Relaxed structures from a DFT study of the intrinsic stacking fault on (111) in a random zinc-blende In0.25Al0.75P alloy

They can include metastable forms and reference structures, such as a clean host or a free molecule. Learned potentials proposed many of the starting structures, and made any amorphous part.

The alloy (54 Al, 18 In and 72 P atoms), relaxed in r2SCAN:
144
Lattice="11.8372 -6.8342 0 0 13.6684 0 0 -2.2781 19.352" pbc="T T T"
Al 9.892 -5.644 0.391
Al 3.953 -2.297 0.406
In 7.883 -2.306 0.391
Al 5.813 1.124 0.394
In 9.847 1.104 0.37
Al 1.988 1.151 0.393
Al 0.062 4.523 0.427
Al 3.927 4.568 0.425
Al 7.804 4.619 0.447
Al 2.073 7.92 0.371
Al 5.9 7.959 0.428
In 0.057 11.436 0.352
P 2.138 7.883 2.743
P 9.888 -5.496 2.76
P 3.954 -2.304 2.813
P 5.742 1.025 2.766
P 1.972 1.135 2.792
P 0.024 4.565 2.834
P 3.928 4.562 2.817
P 7.756 4.638 2.794
P 5.92 7.988 2.818
P 7.895 -2.28 2.936
P 9.845 1.008 2.877
P 0.109 11.457 2.863
Al 7.872 -4.555 3.605
Al 5.906 -1.188 3.622
Al 2.031 -1.116 3.628
In 7.783 2.25 3.624
Al 0.054 2.303 3.597
Al 3.904 2.299 3.577
Al 1.989 5.682 3.623
Al 5.848 5.737 3.642
In 9.845 5.794 3.62
In 0.081 9.056 3.631
Al 3.973 9.109 3.61
Al 9.884 -1.193 3.677
P 7.799 -4.646 5.977
P 1.893 -1.213 6.005
P 6.033 -1.232 5.993
P 0.147 2.216 5.976
P 3.95 2.415 5.958
P 1.971 5.725 6.022
P 5.89 5.71 6.044
P 3.925 9.102 6.004
P 9.891 -1.029 6.052
P 7.747 2.243 6.144
P 9.823 5.829 6.139
P 0.092 9.044 6.15
Al 5.9 -3.479 6.767
In 9.882 -3.457 6.821
Al 0.009 -0.008 6.83
In 3.975 0.017 6.792
Al 2.002 3.47 6.792
Al 3.934 6.849 6.828
Al 1.991 10.23 6.844
Al 7.89 -0.003 6.853
In 9.85 3.424 6.926
Al 5.871 3.468 6.872
Al 0.032 6.82 6.899
Al 7.823 6.836 6.88
P 5.928 -3.569 9.131
P 11.76 -6.925 9.204
P 7.902 0.119 9.231
P 2.01 3.562 9.176
P 3.936 6.865 9.225
P 1.858 10.198 9.216
P 9.999 -3.524 9.348
P 11.818 0.009 9.292
P 4.082 0.064 9.302
P 5.911 3.469 9.268
P 7.867 6.819 9.272
P 9.829 3.431 9.454
Al 0.043 4.575 10.022
Al 3.966 4.622 10.026
Al 1.97 7.969 10.044
Al 9.862 -5.782 10.068
In 3.944 -2.329 10.1
In 7.9 -2.289 10.06
In 1.952 1.175 10.06
Al 5.962 1.219 10.098
Al 9.859 1.153 10.098
Al 11.821 4.534 10.096
Al 7.858 4.582 10.116
Al 5.912 7.933 10.059
P 0.016 4.542 12.373
P 4.058 4.647 12.41
P 2.116 8.055 12.433
P 9.876 -5.86 12.454
P 5.867 1.172 12.503
P 9.743 1.194 12.481
P 7.877 4.581 12.513
P 5.953 8.005 12.466
P 0.035 11.355 12.492
P 3.944 -2.294 12.637
P 7.743 -2.227 12.583
P 1.964 0.997 12.581
Al 9.862 3.457 13.232
Al 11.831 -6.908 13.326
In 9.833 -3.461 13.332
Al 3.945 -0.032 13.336
Al 7.816 0.033 13.278
In 2.042 3.406 13.346
Al 5.922 3.445 13.255
Al 7.877 6.842 13.287
In 0.032 6.878 13.305
Al 4.012 6.869 13.268
Al 1.983 10.25 13.341
Al 5.874 -3.443 13.362
P 7.866 -0.115 15.632
P 5.817 3.478 15.629
P 9.975 3.509 15.607
P 11.828 -6.807 15.713
P 5.87 -3.441 15.75
P 3.798 -0.098 15.718
P 3.974 6.823 15.673
P 7.896 7.029 15.676
P 1.953 10.206 15.743
P 0.147 6.745 15.841
P 9.89 -3.393 15.883
P 2 3.389 15.879
Al 9.897 -5.669 16.529
Al 3.899 -2.33 16.53
Al 7.842 -2.319 16.496
In 9.875 1.145 16.507
Al 3.943 4.585 16.54
In 7.894 4.635 16.521
Al 2.055 7.949 16.53
Al 5.886 7.977 16.517
Al 0.039 11.443 16.493
Al 1.944 1.112 16.57
In 5.855 1.116 16.556
Al 0.053 4.511 16.607
P 7.722 -2.223 18.849
P 9.988 -5.717 18.899
P 3.894 -2.317 18.926
P 0.014 -2.125 18.872
P 4.009 4.517 18.926
P 2.099 7.882 18.904
P 5.814 7.885 18.902
P 2.009 1.124 18.971
P 9.73 1.242 19.019
P 0.133 4.483 18.966
P 5.876 1.14 19.093
P 7.899 4.605 19.07

The alloy (54 Al, 18 In and 72 P atoms), relaxed in r2SCAN:
144
Lattice="11.8372 -6.8342 0 0 13.6684 0 1.9729 1.139 19.3517" pbc="T T T"
Al 9.894 -5.641 0.39
In 7.887 -2.302 0.388
Al 5.819 1.129 0.392
In 9.855 1.101 0.37
Al 1.991 1.153 0.394
Al 0.07 4.521 0.428
Al 3.935 4.564 0.425
Al 7.798 4.616 0.448
Al 2.073 7.922 0.373
Al 5.896 7.967 0.429
In 0.053 11.441 0.353
Al 3.953 11.375 0.406
P 2.137 7.883 2.747
P 11.865 -2.272 2.832
P 5.743 1.026 2.762
P 1.971 1.134 2.793
P 3.932 4.559 2.815
P 7.754 4.635 2.796
P 5.915 7.99 2.821
P 9.887 8.171 2.759
P 3.948 11.363 2.816
P 7.892 -2.281 2.93
P 9.847 1.006 2.876
P 11.943 4.619 2.866
Al 11.891 -4.533 3.594
Al 5.902 -1.188 3.614
In 7.784 2.247 3.622
In 11.918 2.22 3.641
Al 3.905 2.299 3.575
Al 1.992 5.68 3.62
Al 5.849 5.738 3.644
In 9.844 5.794 3.622
Al 3.97 9.109 3.622
Al 7.872 9.113 3.602
Al 2.026 12.552 3.633
Al 9.883 -1.197 3.667
P 11.981 -4.616 5.971
P 6.025 -1.227 5.984
P 9.886 -1.031 6.037
P 3.947 2.423 5.953
P 1.973 5.727 6.019
P 5.897 5.713 6.047
P 7.804 9.023 5.974
P 3.924 9.103 6.021
P 1.887 12.46 6.013
P 7.746 2.241 6.14
P 9.831 5.83 6.142
P 11.931 2.206 6.163
In 9.884 -3.452 6.817
In 3.97 0.027 6.788
Al 7.885 -0.008 6.841
Al 1.994 3.472 6.784
Al 3.938 6.842 6.839
Al 11.845 6.837 6.846
Al 5.908 10.196 6.761
Al 11.861 -0.029 6.892
In 9.846 3.421 6.923
Al 5.87 3.468 6.867
Al 7.834 6.838 6.884
Al 1.988 10.236 6.86
P 5.949 10.112 9.122
P 7.896 0.105 9.216
P 1.99 3.559 9.165
P 3.938 6.844 9.239
P 11.757 6.766 9.228
P 1.851 10.207 9.237
P 10.002 -3.515 9.342
P 11.798 -0.024 9.283
P 4.075 0.08 9.296
P 5.903 3.461 9.261
P 7.882 6.817 9.277
P 9.815 3.421 9.45
Al 3.946 4.581 10.031
Al 1.943 7.947 9.994
Al 5.922 7.94 10.027
In 7.917 -2.284 10.091
Al 11.878 -2.279 10.072
Al 9.847 1.137 10.08
In 1.96 1.192 10.091
Al 5.971 1.211 10.09
Al 11.79 4.549 10.091
Al 7.842 4.574 10.112
Al 9.858 7.917 10.1
In 3.964 11.353 10.075
P 3.934 4.409 12.415
P 1.978 7.965 12.352
P 6.032 8.064 12.411
P 11.862 -2.424 12.454
P 5.928 1.139 12.493
P 9.73 1.174 12.456
P 7.812 4.585 12.509
P 11.727 4.635 12.477
P 9.865 7.976 12.505
P 7.927 -2.254 12.63
P 1.993 1.108 12.628
P 4.097 11.46 12.6
Al 9.789 3.434 13.215
Al 9.882 -3.426 13.304
Al 7.851 0.015 13.338
In 11.798 -0.029 13.326
Al 1.986 3.378 13.318
Al 5.887 3.379 13.286
In 4.008 6.795 13.295
Al 7.894 6.858 13.252
Al 11.824 6.868 13.294
In 1.981 10.284 13.336
Al 5.989 10.256 13.349
Al 3.991 0.028 13.355
P 9.839 3.292 15.583
P 7.794 6.895 15.627
P 9.887 -3.232 15.691
P 7.841 0 15.732
P 5.755 3.318 15.677
P 1.977 3.462 15.706
P 11.943 6.92 15.654
P 5.952 10.223 15.731
P 3.947 -0.032 15.755
P 3.97 6.797 15.842
P 11.856 0.03 15.875
P 2.111 10.157 15.866
Al 7.872 -2.262 16.509
Al 11.88 -2.246 16.53
Al 5.88 1.104 16.537
Al 9.813 1.108 16.489
Al 2.024 1.203 16.489
In 7.825 4.52 16.519
In 11.831 4.546 16.517
Al 5.912 7.98 16.549
In 9.86 8.049 16.546
Al 4.026 11.369 16.538
Al 3.923 4.535 16.568
Al 2.028 7.919 16.602
P 9.7 1.2 18.843
P 11.967 -2.295 18.899
P 5.874 1.107 18.93
P 1.99 1.299 18.87
P 5.98 7.928 18.933
P 4.068 11.305 18.911
P 7.791 11.312 18.898
P 3.99 4.543 18.968
P 11.698 4.656 19.027
P 2.113 7.895 18.963
P 7.852 4.555 19.066
P 9.868 8.025 19.087

The alloy (54 Al, 18 In and 72 P atoms), relaxed in r2SCAN:
144
Lattice="11.8372 -6.8342 0 0 13.6684 0 -1.9729 1.139 19.352" pbc="T T T"
In 0.048 11.437 0.35
Al 9.894 -5.642 0.393
In 7.886 -2.306 0.386
Al 5.811 1.128 0.399
In 9.853 1.108 0.369
Al 1.989 1.152 0.391
Al 0.066 4.528 0.427
Al 3.933 4.567 0.424
Al 2.074 7.922 0.371
Al 5.896 7.963 0.427
Al 3.949 11.376 0.406
Al 7.803 4.612 0.454
P 2.14 7.882 2.745
P 9.888 -5.497 2.761
P 5.742 1.025 2.77
P 1.973 1.133 2.788
P 0.028 4.567 2.831
P 3.934 4.56 2.815
P 7.758 4.632 2.801
P 5.92 7.988 2.818
P 3.95 11.363 2.814
P 7.894 -2.28 2.931
P 9.846 1.009 2.876
P 0.104 11.453 2.862
Al 5.903 -1.19 3.62
Al 2.025 -1.118 3.624
In 7.783 2.246 3.636
Al 0.057 2.304 3.59
Al 3.903 2.299 3.577
Al 1.995 5.68 3.618
Al 5.851 5.738 3.644
In 9.845 5.794 3.625
In 0.081 9.054 3.637
Al 3.974 9.107 3.615
Al 7.872 9.115 3.604
Al 9.884 -1.193 3.671
P 6.022 -1.231 5.992
P 9.887 -1.024 6.043
P 0.148 2.22 5.966
P 3.945 2.418 5.956
P 1.978 5.723 6.016
P 5.893 5.716 6.048
P 7.798 9.029 5.975
P 3.926 9.099 6.011
P 1.88 12.454 6
P 9.823 5.836 6.145
P 7.743 2.245 6.158
P 0.088 9.04 6.157
In 9.887 -3.452 6.805
Al 0.008 0.003 6.834
In 3.959 0.019 6.785
Al 1.998 3.472 6.791
Al 3.936 6.844 6.84
Al 1.99 10.229 6.84
Al 5.9 10.192 6.773
Al 7.881 -0.009 6.851
In 9.849 3.431 6.933
Al 5.86 3.475 6.874
Al 0.037 6.806 6.889
Al 7.826 6.847 6.888
P 5.934 10.101 9.138
P 7.894 0.103 9.228
P 2 3.557 9.176
P 3.937 6.851 9.242
P 1.862 10.198 9.209
P -0.074 13.595 9.21
P 10.012 -3.522 9.326
P 4.059 0.066 9.293
P 5.888 3.477 9.269
P -0.006 6.812 9.279
P 7.874 6.833 9.282
P 9.831 3.437 9.464
Al 9.875 1.137 10.038
Al 1.963 7.966 10.029
In 7.922 -2.304 10.068
In 1.949 1.187 10.098
Al 5.949 1.217 10.063
Al 0.044 4.553 10.061
Al 3.933 4.607 10.066
Al 7.842 4.587 10.097
Al 5.908 7.935 10.069
Al 9.871 7.907 10.084
In 3.948 11.345 10.095
Al -0.005 11.385 10.082
P 9.872 1.103 12.387
P 5.794 1.203 12.444
P 0.008 4.402 12.438
P 2.092 8.062 12.411
P 3.873 4.583 12.476
P 7.753 4.636 12.479
P 9.89 7.915 12.483
P 5.913 7.995 12.479
P 0.161 11.473 12.461
P 7.897 -2.426 12.596
P 3.996 -2.256 12.632
P 1.964 1.136 12.637
Al 5.833 3.442 13.236
Al 3.957 6.856 13.237
Al 7.88 6.881 13.249
Al 9.893 -3.496 13.299
Al 0.01 0.001 13.35
Al 3.927 0.014 13.344
Al 1.956 3.395 13.323
In 9.888 3.462 13.278
In 0.076 6.789 13.313
Al 2.034 10.271 13.315
In 7.839 -0.009 13.368
Al 5.916 10.228 13.357
P 5.889 3.294 15.598
P 3.85 6.893 15.616
P 8.003 6.93 15.618
P 9.879 -3.39 15.696
P 5.929 -3.243 15.729
P 3.907 -0.005 15.739
P 1.82 3.329 15.705
P 1.993 10.231 15.707
P -0.015 13.625 15.749
P 10.009 3.328 15.823
P 7.907 0.034 15.908
P 0.026 6.795 15.855
Al 9.911 -5.638 16.493
Al 7.94 -2.256 16.525
Al 1.932 1.098 16.523
Al 5.865 1.111 16.511
In 3.886 4.53 16.54
In 7.896 4.555 16.49
Al 1.968 7.986 16.537
In 5.918 8.032 16.55
Al 0.072 11.365 16.536
Al 3.913 11.404 16.517
Al 9.922 1.097 16.597
Al -0.024 4.531 16.576
P 9.878 -5.539 18.872
P 8.023 -2.298 18.897
P 1.923 1.104 18.922
P 5.749 1.202 18.86
P 2.036 7.93 18.924
P 0.12 11.303 18.909
P 3.838 11.31 18.903
P 0.039 4.544 18.973
P 7.752 4.658 19.006
P -1.834 7.903 18.959
P 3.905 4.556 19.081
P 5.924 8.017 19.09

The alloy (54 Al, 18 In and 72 P atoms), relaxed in r2SCAN:
144
Lattice="11.8372 -6.8342 0 0 13.6684 0 1.9729 1.139 19.3514" pbc="T T T"
Al 9.893 -5.641 0.4
In 7.871 -2.314 0.412
Al 5.815 1.127 0.403
In 9.86 1.102 0.367
Al 1.996 1.162 0.391
Al 0.075 4.533 0.417
Al 3.938 4.567 0.428
Al 7.804 4.614 0.442
Al 2.066 7.922 0.359
Al 5.883 7.948 0.425
Al 3.933 11.37 0.4
In 0.056 11.452 0.363
P 2.136 7.883 2.734
P 11.869 -2.265 2.823
P 5.744 1.026 2.773
P 1.975 1.14 2.79
P 3.936 4.561 2.818
P 7.759 4.634 2.791
P 5.914 7.982 2.817
P 9.886 8.17 2.768
P 3.942 11.364 2.811
P 9.854 1.005 2.873
P 11.946 4.625 2.875
P 7.89 -2.284 2.952
Al 11.893 -4.527 3.59
Al 5.896 -1.191 3.622
In 7.791 2.247 3.62
In 11.922 2.221 3.637
Al 3.906 2.3 3.581
Al 1.994 5.682 3.616
Al 5.854 5.735 3.646
In 9.843 5.793 3.631
Al 3.968 9.107 3.61
Al 7.867 9.107 3.61
Al 2.028 12.559 3.636
Al 9.888 -1.196 3.67
P 11.984 -4.61 5.968
P 6.02 -1.233 5.994
P 9.893 -1.027 6.041
P 3.95 2.416 5.96
P 1.973 5.725 6.014
P 5.899 5.709 6.047
P 7.794 9.019 5.982
P 3.918 9.098 6.006
P 1.885 12.463 6.014
P 7.757 2.242 6.139
P 11.93 2.208 6.157
P 9.826 5.833 6.152
In 9.881 -3.452 6.807
In 3.968 0.022 6.804
Al 7.886 -0.009 6.837
Al 2.001 3.473 6.788
Al 3.937 6.84 6.827
Al 11.844 6.845 6.843
Al 1.988 10.235 6.848
Al 5.893 10.186 6.769
Al 11.872 -0.022 6.896
In 9.854 3.426 6.937
Al 5.878 3.463 6.862
Al 7.828 6.838 6.898
P 5.92 10.092 9.132
P 7.903 0.109 9.211
P 2.007 3.564 9.171
P 3.94 6.839 9.224
P 11.757 6.784 9.223
P 1.856 10.207 9.221
P 9.996 -3.505 9.33
P 11.824 -0.006 9.291
P 4.074 0.07 9.314
P 5.924 3.455 9.253
P 7.875 6.82 9.295
P 9.843 3.437 9.468
In 7.896 -2.289 10.048
Al 11.879 -2.27 10.037
Al 3.977 4.585 10.019
Al 1.975 7.962 10.01
Al 9.863 1.146 10.058
In 1.959 1.197 10.092
Al 5.973 1.208 10.082
Al 7.859 4.571 10.113
Al 11.825 4.571 10.088
Al 5.903 7.919 10.052
Al 9.852 7.93 10.091
In 3.946 11.344 10.099
P 11.85 -2.398 12.395
P 9.75 1.166 12.414
P 4.089 4.47 12.396
P 2.097 8.037 12.373
P 5.919 1.117 12.476
P 7.878 4.565 12.502
P 11.871 4.738 12.465
P 5.898 7.95 12.451
P 9.842 7.996 12.486
P 7.721 -2.364 12.564
P 2.006 1.17 12.626
P 3.933 11.395 12.635
Al 9.843 5.733 13.216
Al 11.838 -4.582 13.294
In 9.823 -1.193 13.336
Al 5.879 -1.122 13.345
Al 4.003 2.278 13.307
Al 7.843 2.281 13.266
In 11.842 2.319 13.269
In 2.041 5.666 13.281
Al 5.921 5.7 13.264
Al 3.986 9.116 13.312
Al 7.835 9.064 13.282
Al 2.003 12.582 13.354
P 7.876 2.128 15.648
P 9.838 5.704 15.569
P 11.951 -4.473 15.67
P 5.923 -1.125 15.731
P 4.012 2.323 15.71
P 5.779 5.768 15.652
P 3.917 9.115 15.709
P 7.752 9.163 15.665
P 2.108 12.616 15.734
P 11.845 2.107 15.809
P 1.992 5.682 15.821
P 9.863 -1.211 15.881
Al 7.837 -2.294 16.535
Al 5.907 1.114 16.526
Al 9.821 1.073 16.522
Al 2.042 1.219 16.488
In 7.822 4.52 16.521
In 11.86 4.549 16.513
Al 5.868 7.985 16.51
In 9.858 8.036 16.538
Al 3.996 11.378 16.501
Al 11.882 -2.273 16.556
Al 3.946 4.56 16.558
Al 2.022 7.929 16.552
P 11.963 -2.291 18.926
P 5.873 1.105 18.927
P 9.695 1.188 18.876
P 1.993 1.311 18.877
P 2.114 7.903 18.928
P 5.964 7.921 18.908
P 4.049 11.298 18.888
P 7.77 11.295 18.923
P 4 4.553 18.965
P 11.711 4.661 19.028
P 7.852 4.553 19.072
P 9.868 8.024 19.083

The alloy (54 Al, 18 In and 72 P atoms), relaxed in r2SCAN:
144
Lattice="11.8372 -6.8342 0 0 13.6684 0 -1.9729 1.139 19.3546" pbc="T T T"
Al 9.888 -5.637 0.39
In 7.874 -2.31 0.404
Al 5.824 1.115 0.392
In 9.85 1.107 0.367
Al 1.995 1.154 0.397
Al 0.055 4.534 0.41
Al 3.939 4.565 0.44
Al 7.816 4.611 0.439
Al 2.054 7.928 0.362
Al 5.892 7.961 0.433
In 0.04 11.449 0.371
Al 3.94 11.378 0.396
P 2.129 7.883 2.736
P 9.885 -5.493 2.76
P 5.746 1.02 2.765
P 1.976 1.136 2.794
P 0.024 4.571 2.818
P 3.936 4.559 2.828
P 7.763 4.635 2.788
P 5.917 7.986 2.823
P 3.945 11.363 2.808
P 7.889 -2.283 2.946
P 9.846 1.009 2.872
P 0.101 11.459 2.879
Al 5.897 -1.192 3.624
Al 2.028 -1.114 3.632
In 7.784 2.249 3.621
Al 0.055 2.309 3.584
Al 3.911 2.296 3.582
Al 1.99 5.682 3.615
Al 5.857 5.735 3.647
In 9.84 5.801 3.63
In 0.078 9.054 3.639
Al 3.966 9.106 3.608
Al 7.869 9.11 3.612
Al 9.884 -1.193 3.668
P 6.022 -1.235 5.995
P 9.893 -1.029 6.039
P 0.149 2.226 5.961
P 3.958 2.416 5.962
P 1.975 5.724 6.014
P 7.797 9.019 5.984
P 3.92 9.096 6.005
P 1.891 12.463 6.01
P 7.755 2.24 6.14
P 5.902 5.707 6.052
P 9.826 5.836 6.149
P 0.095 9.039 6.157
In 9.882 -3.454 6.809
Al 0.009 0.011 6.829
In 3.972 0.022 6.807
Al 7.888 -0.01 6.838
Al 2.005 3.471 6.783
Al 3.94 6.838 6.831
Al 1.99 10.235 6.844
Al 5.894 10.185 6.768
In 9.854 3.427 6.924
Al 5.883 3.464 6.877
Al 0.034 6.808 6.894
Al 7.829 6.837 6.904
P 5.915 10.095 9.131
P 7.904 0.107 9.212
P 2.006 3.559 9.166
P 3.94 6.838 9.231
P 1.855 10.209 9.215
P -0.084 13.615 9.204
P 9.989 -3.513 9.332
P 4.073 0.078 9.319
P 5.931 3.458 9.275
P -0.017 6.819 9.289
P 7.872 6.818 9.303
P 9.844 3.432 9.451
Al 0.039 4.552 10.032
Al 3.971 4.581 10.028
Al 1.968 7.962 10
In 7.891 -2.291 10.05
Al 9.866 1.147 10.054
In 1.945 1.191 10.086
Al 5.98 1.206 10.094
Al 7.879 4.57 10.129
Al 5.903 7.927 10.061
Al 9.856 7.918 10.088
Al -0.019 11.406 10.07
In 3.942 11.352 10.096
P 9.763 1.174 12.409
P 0.013 4.415 12.388
P 4.076 4.463 12.406
P 2.084 8.043 12.36
P 0.025 11.575 12.44
P 9.857 -5.689 12.483
P 5.933 1.109 12.492
P 7.921 4.564 12.525
P 5.908 7.969 12.463
P 7.726 -2.363 12.568
P 3.928 -2.262 12.63
P 1.983 1.154 12.619
Al 5.939 5.695 13.209
In 9.838 -1.188 13.311
Al 1.978 -1.103 13.349
Al -0.006 2.244 13.323
Al 3.984 2.245 13.279
Al 7.862 2.274 13.29
In 2.017 5.677 13.268
Al 9.882 5.742 13.29
Al 3.968 9.127 13.292
Al 7.876 9.066 13.281
In 0.006 9.176 13.272
Al 5.878 -1.136 13.365
P 5.881 5.711 15.562
P 8.015 -4.494 15.659
P 1.968 -1.137 15.733
P 3.935 2.14 15.659
P 7.901 2.114 15.681
P 0.041 2.322 15.721
P 10.008 5.781 15.686
P 3.808 9.167 15.672
P 5.911 -1.194 15.761
P 9.887 -1.149 15.844
P 1.834 5.771 15.797
P -0.027 9.131 15.82
Al 9.928 -5.633 16.498
Al 7.919 -2.271 16.515
Al 1.955 1.112 16.51
Al 5.892 1.078 16.481
In 7.919 4.543 16.464
In 5.916 8.037 16.54
Al 0.041 11.398 16.532
Al 3.904 11.388 16.516
Al 9.887 1.106 16.551
Al -0.018 4.549 16.603
In 3.897 4.517 16.564
Al 1.934 8.004 16.569
P 5.76 1.184 18.844
P 9.88 -5.529 18.884
P 8.002 -2.293 18.896
P 1.928 1.109 18.917
P -1.848 7.907 18.928
P 0.099 11.314 18.912
P 3.831 11.303 18.909
P 0.044 4.55 18.999
P 7.766 4.654 18.99
P 2.023 7.931 18.954
P 3.914 4.547 19.104
P 5.922 8.022 19.085

The alloy (54 Al, 18 In and 72 P atoms), relaxed in r2SCAN:
144
Lattice="11.8372 -6.8342 0 0 13.6684 0 0 -2.2781 19.351" pbc="T T T"
Al 9.883 -5.626 0.39
Al 3.948 -2.295 0.412
In 7.879 -2.322 0.409
Al 5.817 1.114 0.393
In 9.851 1.087 0.361
Al 1.997 1.17 0.386
Al 0.066 4.524 0.412
Al 3.933 4.565 0.429
Al 2.068 7.914 0.364
Al 5.893 7.956 0.424
In 0.05 11.452 0.379
Al 7.803 4.618 0.45
P 2.134 7.878 2.738
P 9.882 -5.491 2.76
P 3.95 -2.304 2.82
P 5.746 1.022 2.766
P 1.978 1.143 2.786
P 0.026 4.565 2.819
P 3.931 4.558 2.819
P 7.756 4.637 2.797
P 5.915 7.985 2.816
P 7.892 -2.285 2.949
P 9.849 1.001 2.87
P 0.107 11.459 2.887
Al 7.866 -4.559 3.612
Al 5.902 -1.189 3.628
Al 2.031 -1.108 3.633
In 7.789 2.246 3.621
Al 0.055 2.307 3.586
Al 3.91 2.298 3.581
Al 1.989 5.679 3.617
Al 5.85 5.736 3.646
In 9.84 5.801 3.627
In 0.08 9.051 3.636
Al 3.968 9.105 3.61
Al 9.887 -1.197 3.673
P 7.796 -4.645 5.982
P 1.888 -1.203 6.011
P 6.026 -1.231 6
P 9.893 -1.026 6.045
P 0.147 2.227 5.962
P 3.955 2.418 5.96
P 1.973 5.725 6.015
P 5.898 5.71 6.048
P 3.92 9.098 6.006
P 7.756 2.24 6.142
P 9.824 5.836 6.147
P 0.091 9.039 6.155
Al 5.893 -3.482 6.77
In 9.883 -3.452 6.81
Al 0.007 0.013 6.832
In 3.971 0.023 6.803
Al 2.003 3.472 6.785
Al 3.937 6.841 6.829
Al 1.987 10.234 6.841
Al 7.89 -0.008 6.852
In 9.853 3.427 6.932
Al 5.881 3.464 6.869
Al 0.035 6.81 6.901
Al 7.827 6.841 6.893
P 5.915 -3.578 9.132
P 11.751 -6.886 9.207
P 7.905 0.103 9.232
P 2.01 3.558 9.168
P 3.94 6.839 9.227
P 1.849 10.201 9.212
P 9.997 -3.511 9.333
P 11.824 -0.015 9.297
P 4.071 0.069 9.314
P 5.929 3.455 9.264
P 7.873 6.825 9.287
P 9.839 3.431 9.462
Al 0.047 4.552 10.04
Al 3.977 4.585 10.018
Al 1.973 7.959 10.011
Al 9.851 -5.745 10.088
In 3.934 -2.327 10.089
In 7.894 -2.304 10.056
Al 9.871 1.144 10.073
In 1.949 1.189 10.084
Al 5.969 1.205 10.092
Al 7.868 4.584 10.112
Al 11.818 4.573 10.068
Al 5.904 7.921 10.057
P 9.772 1.174 12.434
P 0.023 4.416 12.397
P 4.086 4.477 12.394
P 2.096 8.038 12.375
P 0.028 11.588 12.436
P 9.843 -5.681 12.485
P 5.91 1.116 12.488
P 7.899 4.597 12.501
P 5.905 7.956 12.459
P 7.721 -2.388 12.575
P 3.913 -2.277 12.622
P 1.988 1.159 12.617
Al 7.845 2.311 13.22
Al 7.852 -4.629 13.319
Al 11.828 -4.6 13.313
In 9.829 -1.208 13.312
Al 5.865 -1.145 13.324
Al 3.97 2.279 13.288
In 2.035 5.669 13.286
Al 5.924 5.703 13.259
Al 9.872 5.743 13.263
Al 3.988 9.117 13.309
In 0.027 9.194 13.275
Al 1.984 -1.094 13.353
P 7.871 2.294 15.572
P 5.778 5.761 15.643
P 9.996 5.768 15.646
P 7.88 -4.639 15.726
P 5.896 -1.27 15.693
P 2.021 -1.101 15.742
P 0.006 2.276 15.706
P 3.823 2.365 15.672
P 3.952 9.103 15.705
P 9.873 -1.306 15.846
P 1.943 5.714 15.827
P 0.15 9.203 15.821
Al 9.902 -5.68 16.49
Al 7.844 -2.37 16.494
Al 3.927 -2.319 16.519
In 9.885 1.138 16.533
Al 1.956 1.159 16.527
Al 3.912 4.579 16.533
In 7.889 4.635 16.519
Al 5.879 7.965 16.511
Al 0.063 11.475 16.526
In 5.859 1.122 16.551
Al 0.039 4.493 16.561
Al 2.041 7.973 16.555
P 9.986 -5.702 18.875
P 3.894 -2.318 18.923
P 7.72 -2.249 18.854
P 0.012 -2.103 18.904
P 2.019 1.144 18.943
P 0.139 4.473 18.934
P 4.005 4.505 18.924
P 2.085 7.888 18.93
P 5.807 7.884 18.904
P 9.733 1.237 19.047
P 5.88 1.133 19.093
P 7.896 4.608 19.069
